Relaxed structures from a DFT study of NEt3 adsorbed on hydroxylated monoclinic ZrO2(-111), with 4.5 bridging OH per nm²

They can include metastable forms and reference structures, such as a clean host or a free molecule. Learned potentials proposed many of the starting structures, and made any amorphous part.

A slab (C6H27NO78Zr36), relaxed in r2SCAN+rVV10 with the first 45 atoms held:
148
Lattice="11.9703 0 0 -4.9808 11.1149 0 0 0 31" pbc="T T F"
H 0.136 2.003 5.001
H 6.455 5.707 5.001
H 0.808 9.414 5
H 7.439 2.711 5.131
H 1.79 6.416 5.131
H -3.862 10.115 5.135
O -0.314 2.757 5.399
O 6.005 6.461 5.4
O 0.357 10.167 5.4
O 7.946 3.331 5.665
O 2.297 7.037 5.664
O -3.355 10.739 5.665
O 10.665 0.424 6.316
O 5.014 4.129 6.315
O -0.636 7.834 6.316
O 4.149 0.677 6.63
O 8.146 0.699 6.563
Zr 9.684 2.355 6.648
O -1.501 4.382 6.631
O 2.496 4.404 6.561
Zr 4.033 6.059 6.648
O -3.155 8.109 6.562
O 4.819 8.087 6.63
Zr -1.617 9.764 6.647
Zr 3.741 2.632 7.046
Zr -1.91 6.337 7.046
Zr 4.411 10.042 7.046
Zr 6.226 0.108 7.101
Zr 0.575 3.813 7.1
Zr 6.894 7.518 7.101
O 1.75 2.014 7.175
O 8.07 5.719 7.178
O 2.42 9.424 7.178
Zr 0.501 0.4 7.405
Zr 6.821 4.106 7.405
Zr 1.17 7.811 7.405
O 5.89 2.14 7.743
O 0.24 5.845 7.743
O 6.559 9.55 7.743
O -0.659 2.231 8.026
O 5.661 5.936 8.027
O 0.011 9.641 8.027
O 8.57 3.07 8.241
O 2.919 6.775 8.241
O -2.731 10.48 8.24
O 3.8 3.01 8.986
O -1.854 6.723 8.983
O 4.467 10.424 9.003
O 6.696 0.198 9.329
O 1.035 3.897 9.308
O 7.349 7.616 9.324
O 0.242 0.317 9.546
O 6.56 4.015 9.546
O 0.912 7.727 9.546
Zr 5.571 2.025 9.846
Zr -0.09 5.733 9.838
Zr 6.212 9.457 9.875
O 4.247 0.466 10.002
O -1.406 4.169 10.003
O 4.912 7.875 10.018
Zr -0.283 2.34 10.164
Zr 6.037 6.047 10.161
Zr 0.393 9.755 10.165
Zr 8.619 3.556 10.258
Zr 2.967 7.256 10.26
Zr -2.678 10.97 10.255
O 9.743 1.73 10.42
O 4.093 5.426 10.414
O -1.559 9.139 10.415
Zr 8.45 0.153 10.626
Zr 2.775 3.862 10.575
Zr -2.88 7.575 10.575
O 1.775 1.879 10.879
O 8.091 5.582 10.872
O 2.456 9.283 10.888
O 7.309 1.991 11.129
O 1.645 5.689 11.098
O -3.995 9.417 11.122
O 4.539 2.875 11.439
O -1.123 6.577 11.427
O 5.226 10.306 11.503
O -0.221 2.842 12.188
O 6.09 6.539 12.189
O 0.449 10.253 12.181
O 8.992 3.676 12.388
O 3.335 7.333 12.384
O -2.31 11.088 12.389
O 8.092 0.052 12.739
O 2.449 3.758 12.684
O -3.221 7.456 12.674
Zr 1.522 1.788 13.013
Zr 7.846 5.489 13.011
Zr 2.189 9.178 13.007
O 0.931 7.578 13.221
O 0.281 0.186 13.321
Zr 7.763 2.097 13.328
O 6.583 3.888 13.253
Zr 2.109 5.783 13.318
Zr -3.527 9.499 13.309
Zr 4.596 3.262 13.376
Zr -1.055 6.97 13.358
Zr 5.27 10.675 13.516
O -1.47 8.921 13.739
O 9.841 1.554 13.798
Zr -1.352 3.566 13.768
O 4.189 5.219 13.814
Zr 4.968 7.228 13.769
Zr -0.675 10.962 13.773
O 5.834 1.498 13.87
O 0.186 5.2 13.863
O 6.536 8.886 13.887
O 3.312 1.775 14.12
O -2.33 5.486 14.11
O 3.981 9.12 14.066
O 1.013 9.918 14.747
O 0.395 2.609 14.765
O 6.717 6.264 14.766
O 8.65 3.195 15.025
O 2.947 6.826 15.036
O -2.533 10.547 15.029
H 0.906 3.283 15.228
H 7.233 6.941 15.218
H 1.51 10.505 15.325
H 2.048 0.222 15.408
H 8.203 3.966 15.394
H 2.457 7.571 15.402
H 7.931 0.381 15.494
H 0.101 0.594 15.787
H 5.605 8.652 16.301
H 7.34 10.057 16.347
N 5.366 10.701 16.32
H 9.889 1.604 16.417
H 3.953 9.187 16.461
C 6.802 10.984 16.549
C 8.057 0.536 16.57
H 7.526 1.448 16.838
C 4.964 9.372 16.82
C 9.53 0.68 16.871
H 2.62 10.809 17.099
C 0.249 0.447 17.896
H 1.341 0.49 17.904
H 9.668 0.767 17.957
H -0.114 1.466 18.032
C 5.032 9.108 18.32
H 4.572 8.139 18.523
H 6.057 9.068 18.689
H 6.927 10.97 18.755
H 4.488 9.857 18.898

A slab (C6H27NO78Zr36), relaxed in r2SCAN+rVV10 with the first 45 atoms held:
148
Lattice="11.9703 0 0 -4.9808 11.1149 0 0 0 31" pbc="T T F"
H 0.136 2.003 5.001
H 6.455 5.707 5.001
H 0.808 9.414 5
H 7.439 2.711 5.131
H 1.79 6.416 5.131
H -3.862 10.115 5.135
O -0.314 2.757 5.399
O 6.005 6.461 5.4
O 0.357 10.167 5.4
O 7.946 3.331 5.665
O 2.297 7.037 5.664
O -3.355 10.739 5.665
O 10.665 0.424 6.316
O 5.014 4.129 6.315
O -0.636 7.834 6.316
O 4.149 0.677 6.63
O 8.146 0.699 6.563
Zr 9.684 2.355 6.648
O -1.501 4.382 6.631
O 2.496 4.404 6.561
Zr 4.033 6.059 6.648
O -3.155 8.109 6.562
O 4.819 8.087 6.63
Zr -1.617 9.764 6.647
Zr 3.741 2.632 7.046
Zr -1.91 6.337 7.046
Zr 4.411 10.042 7.046
Zr 6.226 0.108 7.101
Zr 0.575 3.813 7.1
Zr 6.894 7.518 7.101
O 1.75 2.014 7.175
O 8.07 5.719 7.178
O 2.42 9.424 7.178
Zr 0.501 0.4 7.405
Zr 6.821 4.106 7.405
Zr 1.17 7.811 7.405
O 5.89 2.14 7.743
O 0.24 5.845 7.743
O 6.559 9.55 7.743
O -0.659 2.231 8.026
O 5.661 5.936 8.027
O 0.011 9.641 8.027
O 8.57 3.07 8.241
O 2.919 6.775 8.241
O -2.731 10.48 8.24
O 3.797 3.016 8.986
O -1.853 6.72 8.988
O 4.467 10.421 8.989
O 6.686 0.196 9.316
O 1.033 3.9 9.315
O 7.356 7.606 9.319
O 0.243 0.315 9.545
O 6.561 4.02 9.545
O 0.91 7.726 9.546
Zr 5.563 2.03 9.844
Zr -0.09 5.735 9.843
Zr 6.232 9.441 9.845
O 4.245 0.464 10.008
O -1.405 4.167 10.012
O 4.915 7.875 10.012
Zr -0.284 2.339 10.169
Zr 6.035 6.045 10.169
Zr 0.389 9.75 10.169
Zr 8.618 3.554 10.263
Zr 2.967 7.269 10.267
Zr -2.68 10.967 10.262
O 9.742 1.724 10.419
O 4.091 5.434 10.423
O -1.556 9.136 10.427
Zr 8.424 0.157 10.587
Zr 2.774 3.866 10.579
Zr -2.876 7.568 10.586
O 1.776 1.876 10.883
O 8.096 5.577 10.885
O 2.441 9.289 10.889
O 7.301 1.994 11.111
O 1.651 5.699 11.107
O -3.996 9.406 11.115
O 4.536 2.886 11.433
O -1.118 6.578 11.44
O 5.218 10.293 11.443
O -0.228 2.832 12.197
O 6.094 6.542 12.195
O 0.452 10.272 12.194
O 8.993 3.653 12.399
O 3.346 7.37 12.4
O -2.305 11.078 12.4
O 8.109 0.052 12.686
O 2.445 3.758 12.684
O -3.21 7.454 12.69
Zr 1.528 1.783 13.023
Zr 7.848 5.483 13.023
Zr 2.189 9.207 13.05
O 0.936 7.574 13.223
O 0.275 0.181 13.276
Zr 7.76 2.081 13.335
O 6.587 3.891 13.261
Zr 2.113 5.792 13.318
Zr -3.527 9.496 13.324
Zr 4.595 3.266 13.37
Zr -1.052 6.964 13.378
Zr 5.275 10.671 13.382
O 5.825 1.513 13.82
O 9.843 1.514 13.813
Zr -1.352 3.534 13.787
O 4.184 5.228 13.808
Zr 4.972 7.244 13.781
O -1.473 8.925 13.783
Zr -0.661 10.962 13.779
O 0.198 5.19 13.869
O 6.522 8.901 13.877
O 3.318 1.774 14.125
O -2.324 5.463 14.12
O 4.004 9.169 14.119
O 1.063 9.989 14.703
O 0.397 2.572 14.772
O 6.717 6.272 14.769
O 8.637 3.138 15.039
O 2.985 6.851 15.045
O -2.637 10.54 15.053
H 0.91 3.24 15.241
H 7.226 6.937 15.246
H 1.884 0.188 15.423
H 8.181 3.898 15.418
H 2.567 7.628 15.432
H 0.21 7.426 15.65
H 1.099 9.727 15.671
H 5.415 0.776 16.331
H -1.275 7.9 16.506
C -0.313 7.396 16.611
H 3.512 9.551 16.563
H -0.495 6.352 16.867
H -1.102 9.899 17.03
H 3.912 1.129 17.191
C 4.888 0.649 17.282
N 0.898 9.451 17.368
C 3.376 9.312 17.621
C -0.282 10.294 17.633
H 1.515 7.488 17.706
C 0.578 8.045 17.66
H 3.435 8.228 17.733
H 5.453 1.195 18.038
C 2.071 9.894 18.137
H 2.125 10.979 18.053
H 4.213 9.741 18.175
H 0.112 7.971 18.657
H -0.58 10.194 18.69
H 1.931 9.66 19.206

A slab (C6H27NO78Zr36), relaxed in r2SCAN+rVV10 with the first 45 atoms held:
148
Lattice="11.9703 0 0 -4.9808 11.1149 0 0 0 31" pbc="T T F"
H 0.136 2.003 5.001
H 6.455 5.707 5.001
H 0.808 9.414 5
H 7.439 2.711 5.131
H 1.79 6.416 5.131
H -3.862 10.115 5.135
O -0.314 2.757 5.399
O 6.005 6.461 5.4
O 0.357 10.167 5.4
O 7.946 3.331 5.665
O 2.297 7.037 5.664
O -3.355 10.739 5.665
O 10.665 0.424 6.316
O 5.014 4.129 6.315
O -0.636 7.834 6.316
O 4.149 0.677 6.63
O 8.146 0.699 6.563
Zr 9.684 2.355 6.648
O -1.501 4.382 6.631
O 2.496 4.404 6.561
Zr 4.033 6.059 6.648
O -3.155 8.109 6.562
O 4.819 8.087 6.63
Zr -1.617 9.764 6.647
Zr 3.741 2.632 7.046
Zr -1.91 6.337 7.046
Zr 4.411 10.042 7.046
Zr 6.226 0.108 7.101
Zr 0.575 3.813 7.1
Zr 6.894 7.518 7.101
O 1.75 2.014 7.175
O 8.07 5.719 7.178
O 2.42 9.424 7.178
Zr 0.501 0.4 7.405
Zr 6.821 4.106 7.405
Zr 1.17 7.811 7.405
O 5.89 2.14 7.743
O 0.24 5.845 7.743
O 6.559 9.55 7.743
O -0.659 2.231 8.026
O 5.661 5.936 8.027
O 0.011 9.641 8.027
O 8.57 3.07 8.241
O 2.919 6.775 8.241
O -2.731 10.48 8.24
O 3.8 3.008 8.988
O -1.853 6.724 8.983
O 4.465 10.423 9.002
O 6.696 0.197 9.329
O 1.036 3.897 9.31
O 7.348 7.614 9.323
O 0.242 0.317 9.545
O 6.561 4.013 9.546
O 0.913 7.728 9.546
Zr 5.571 2.024 9.846
Zr -0.089 5.734 9.84
Zr 6.211 9.456 9.875
O 4.247 0.465 10.005
O -1.406 4.171 10.002
O 4.911 7.875 10.021
Zr -0.282 2.34 10.162
Zr 6.038 6.045 10.159
Zr 0.392 9.756 10.167
Zr 8.62 3.556 10.257
Zr 2.966 7.256 10.26
Zr -2.679 10.968 10.255
O 9.744 1.732 10.418
O 4.091 5.425 10.412
O -1.558 9.139 10.418
Zr 8.452 0.153 10.627
Zr 2.776 3.86 10.578
Zr -2.88 7.574 10.575
O 1.778 1.875 10.88
O 8.095 5.582 10.869
O 2.45 9.284 10.895
O 7.31 1.989 11.13
O 1.646 5.69 11.102
O -3.997 9.416 11.116
O 4.541 2.872 11.441
O -1.117 6.582 11.432
O 5.223 10.308 11.499
O -0.218 2.846 12.179
O 6.092 6.527 12.185
O 0.44 10.257 12.19
O 8.993 3.68 12.387
O 3.331 7.333 12.384
O -2.318 11.078 12.392
O 8.094 0.049 12.742
O 2.448 3.754 12.686
O -3.213 7.457 12.674
Zr 1.521 1.785 13.014
Zr 7.847 5.488 13.01
Zr 2.187 9.181 13.013
O 6.588 3.882 13.247
O 0.93 7.587 13.245
O 0.272 0.188 13.339
Zr 7.766 2.093 13.328
Zr 2.113 5.784 13.318
Zr -3.538 9.499 13.309
Zr 4.602 3.256 13.378
Zr -1.057 6.973 13.364
Zr 5.27 10.672 13.518
O 9.853 1.562 13.778
Zr -1.349 3.568 13.758
O 4.189 5.212 13.804
Zr 4.971 7.225 13.76
O -1.475 8.927 13.773
O 6.517 8.872 13.829
Zr -0.689 10.951 13.781
O 5.846 1.497 13.894
O 0.185 5.207 13.857
O 3.32 1.761 14.113
O -2.33 5.485 14.112
O 3.977 9.111 14.074
O 0.422 2.638 14.746
O 6.711 6.251 14.758
O 1.021 9.948 14.765
O 8.652 3.178 15.035
O 2.96 6.816 15.039
O -2.618 10.545 15.037
H 0.926 3.337 15.176
H 7.218 6.889 15.271
H 1.499 10.601 15.288
H 1.933 0.216 15.393
H 8.2 3.941 15.412
H 2.478 7.565 15.408
H 3.278 10.974 15.45
H 7.204 8.884 16.116
H 8.926 1.275 16.234
H 11.143 1.429 16.15
N 5.189 10.718 16.245
C 8.808 0.197 16.338
H 4.614 8.723 16.321
H 0.191 0.087 16.586
C 11.185 0.539 16.772
C 5.25 9.395 16.905
C 6.65 8.822 17.052
H 6.571 7.774 17.351
H 7.032 0.491 17.482
H 2.642 9.95 17.58
C 2.955 10.995 17.55
H 7.228 9.337 17.82
H 4.802 9.445 17.903
C 11.068 0.927 18.242
H 10.171 1.518 18.432
H 8.419 0.12 18.497
H -0.042 1.541 18.518
H 11.056 0.06 18.906

A slab (C6H27NO78Zr36), relaxed in r2SCAN+rVV10 with the first 45 atoms held:
148
Lattice="11.9703 0 0 -4.9808 11.1149 0 0 0 31" pbc="T T F"
H 0.136 2.003 5.001
H 6.455 5.707 5.001
H 0.808 9.414 5
H 7.439 2.711 5.131
H 1.79 6.416 5.131
H -3.862 10.115 5.135
O -0.314 2.757 5.399
O 6.005 6.461 5.4
O 0.357 10.167 5.4
O 7.946 3.331 5.665
O 2.297 7.037 5.664
O -3.355 10.739 5.665
O 10.665 0.424 6.316
O 5.014 4.129 6.315
O -0.636 7.834 6.316
O 4.149 0.677 6.63
O 8.146 0.699 6.563
Zr 9.684 2.355 6.648
O -1.501 4.382 6.631
O 2.496 4.404 6.561
Zr 4.033 6.059 6.648
O -3.155 8.109 6.562
O 4.819 8.087 6.63
Zr -1.617 9.764 6.647
Zr 3.741 2.632 7.046
Zr -1.91 6.337 7.046
Zr 4.411 10.042 7.046
Zr 6.226 0.108 7.101
Zr 0.575 3.813 7.1
Zr 6.894 7.518 7.101
O 1.75 2.014 7.175
O 8.07 5.719 7.178
O 2.42 9.424 7.178
Zr 0.501 0.4 7.405
Zr 6.821 4.106 7.405
Zr 1.17 7.811 7.405
O 5.89 2.14 7.743
O 0.24 5.845 7.743
O 6.559 9.55 7.743
O -0.659 2.231 8.026
O 5.661 5.936 8.027
O 0.011 9.641 8.027
O 8.57 3.07 8.241
O 2.919 6.775 8.241
O -2.731 10.48 8.24
O 3.797 3.014 8.986
O -1.854 6.719 8.987
O 4.468 10.422 8.989
O 6.686 0.196 9.317
O 1.034 3.899 9.315
O 7.355 7.607 9.318
O 0.243 0.315 9.546
O 6.561 4.02 9.545
O 0.91 7.726 9.546
Zr 5.562 2.03 9.843
Zr -0.089 5.735 9.843
Zr 6.232 9.441 9.845
O 4.247 0.464 10.011
O -1.404 4.168 10.011
O 4.915 7.876 10.011
Zr -0.283 2.339 10.169
Zr 6.035 6.046 10.168
Zr 0.389 9.75 10.169
Zr 8.619 3.556 10.261
Zr 2.966 7.267 10.267
Zr -2.679 10.966 10.264
O 9.743 1.726 10.421
O 4.091 5.433 10.421
O -1.557 9.135 10.423
Zr 8.425 0.157 10.587
Zr 2.773 3.866 10.581
Zr -2.877 7.57 10.585
O 1.778 1.875 10.886
O 8.095 5.58 10.883
O 2.442 9.289 10.89
O 7.302 1.995 11.11
O 1.65 5.698 11.108
O -3.998 9.406 11.115
O 4.538 2.887 11.432
O -1.116 6.58 11.438
O 5.218 10.295 11.444
O -0.222 2.84 12.196
O 6.095 6.546 12.193
O 0.44 10.254 12.196
O 8.995 3.66 12.398
O 3.344 7.362 12.397
O -2.304 11.071 12.401
O 8.106 0.054 12.688
O 2.447 3.757 12.688
O -3.208 7.459 12.689
Zr 1.534 1.781 13.025
Zr 7.848 5.488 13.021
Zr 2.184 9.206 13.047
O 0.936 7.577 13.238
O 0.275 0.182 13.275
Zr 7.765 2.084 13.324
O 6.59 3.893 13.257
Zr 2.115 5.791 13.324
Zr -3.525 9.498 13.332
Zr 4.599 3.266 13.369
Zr -1.049 6.963 13.376
Zr 5.276 10.673 13.382
O 5.835 1.515 13.832
O 9.845 1.523 13.797
Zr -1.347 3.538 13.782
O 4.189 5.226 13.805
Zr 4.97 7.244 13.779
O -1.468 8.916 13.801
Zr -0.659 10.953 13.794
O 0.196 5.195 13.879
O 6.519 8.907 13.879
O 3.327 1.77 14.122
O -2.325 5.463 14.117
O 3.998 9.165 14.109
O 1.064 9.992 14.718
O 0.395 2.568 14.773
O 6.716 6.274 14.767
O 8.635 3.132 15.046
O 2.989 6.844 15.04
O -2.627 10.552 15.048
H 0.905 3.23 15.253
H 7.225 6.932 15.253
H 1.903 0.2 15.427
H 8.179 3.896 15.418
H 2.525 7.598 15.42
H 1.472 10.308 15.586
H 4.206 10.584 15.98
H 5.346 1.5 16.203
H 0.753 8.293 16.601
H 9.97 0.874 16.733
C 9.317 0.019 16.917
H 7.705 1.412 16.86
N 1.895 10.651 17.211
C 5.223 1.419 17.286
H 3.14 8.992 17.276
C 7.965 0.508 17.41
H 4.175 1.608 17.524
H -0.151 10.443 17.491
C 1.146 8.291 17.621
H 4.829 10.465 17.624
H 5.817 2.208 17.747
C 5.612 0.034 17.777
H 1.563 7.303 17.824
C 2.238 9.339 17.783
H 0.312 8.447 18.305
H 8.03 0.782 18.478
H 5.666 0.026 18.88
H 2.493 9.452 18.852
